Relaxed surfaces of RhCuAl2 (Fm-3m)

Miller indices refer to the conventional cell with roughly a = 6.0 Å. A slab's termination, or an adsorbate's site, needn't be the most stable one. Unless it was free, the lattice is the bulk crystal's, which may come from another functional.

A (110) slab with CO added as an adsorbate (16 Al, 1 C, 8 Cu, 1 O and 8 Rh atoms), relaxed in RPBE with the first 16 atoms held:
34
Lattice="4.274 6.0443 0 -4.274 6.0443 0 0 0 20.751" pbc="T T F"
Cu 0 3.022 5.889
Al -2.137 4.554 5.881
Al 2.137 4.554 5.881
Al -2.137 7.534 5.881
Al 2.137 7.534 5.881
Cu 0 9.067 5.889
Rh 0 0 6.022
Rh 0 6.044 6.022
Al 0 1.522 8.005
Al 0 4.522 8.005
Al 0 7.566 8.005
Al 0 10.567 8.005
Cu -2.137 6.044 8.101
Cu 2.137 6.044 8.101
Rh -2.137 3.022 8.154
Rh 2.137 3.022 8.154
Rh -0.001 6.045 10.093
Rh 4.273 6.045 10.093
Cu 0.009 3.023 10.157
Al -2.138 4.546 10.244
Al 2.136 7.543 10.244
Cu -0.011 9.067 10.156
Al 2.136 4.515 10.305
Al -2.138 7.574 10.305
Rh 2.135 9.066 12.213
Al -0.02 1.523 12.358
Al -0.02 4.521 12.359
Cu -2.139 6.034 12.371
Cu 2.135 6.054 12.371
Al 0.016 7.568 12.358
Al 0.015 10.565 12.359
Rh 2.135 3.021 12.603
C 2.132 3.021 14.497
O 2.13 3.021 15.656

A (110) slab (16 Al, 8 Cu and 8 Rh atoms), relaxed in RPBE with the first 16 atoms held:
32
Lattice="4.274 6.0443 0 -4.274 6.0443 0 0 0 20.751" pbc="T T F"
Cu 0 3.022 5.889
Al -2.137 4.554 5.881
Al 2.137 4.554 5.881
Al -2.137 7.534 5.881
Al 2.137 7.534 5.881
Cu 0 9.067 5.889
Rh 0 0 6.022
Rh 0 6.044 6.022
Al 0 1.522 8.005
Al 0 4.522 8.005
Al 0 7.566 8.005
Al 0 10.567 8.005
Cu -2.137 6.044 8.101
Cu 2.137 6.044 8.101
Rh -2.137 3.022 8.154
Rh 2.137 3.022 8.154
Rh 0 0 10.099
Rh 0 6.045 10.099
Cu 0.001 3.023 10.163
Cu 0 9.067 10.163
Al -2.137 4.544 10.257
Al 2.137 4.544 10.257
Al -2.137 7.545 10.257
Al 2.137 7.545 10.257
Rh -2.137 3.022 12.231
Rh -2.137 9.066 12.233
Al 0 1.53 12.393
Al 0.001 4.514 12.394
Cu -2.137 6.043 12.384
Cu 2.137 6.044 12.384
Al 0 7.575 12.393
Al 0 10.558 12.394
